Relaxed structures from a DFT study of gaseous GeH2(NH2); name: amidodihydridogermanium

They can include metastable forms and fragments. An ion may have rearranged or come apart. Learned potentials proposed many of the starting structures.

The neutral form of GeH2(NH2) (1 Ge, 4 H and 1 N atoms, doublet), relaxed in ωB97X-D3(BJ):
6
pbc="F F F"
Ge 0.403 -0.394 -0.749
H -0.358 -1.739 -0.839
H -0.039 0.564 -1.881
N -0.147 0.394 0.821
H 0.183 1.334 0.989
H -0.041 -0.159 1.66

The cation of GeH2(NH2) (1 Ge, 4 H and 1 N atoms, charge +1, singlet), relaxed in ωB97X-D3(BJ):
6
pbc="F F F"
Ge -0.035 -0.326 -0.755
H -0.222 -1.823 -0.842
H 0.092 0.633 -1.916
N 0.039 0.36 0.833
H 0.161 1.35 1.002
H -0.036 -0.193 1.677

The anion of GeH2(NH2) (1 Ge, 4 H and 1 N atoms, charge -1, singlet), relaxed in ωB97X-D3(BJ):
6
pbc="F F F"
Ge 0.61 -0.831 -0.423
H -0.769 -1.473 -0.953
H 0.649 0.253 -1.64
N -0.215 0.284 0.962
H -0.795 1.018 0.569
H 0.519 0.75 1.486
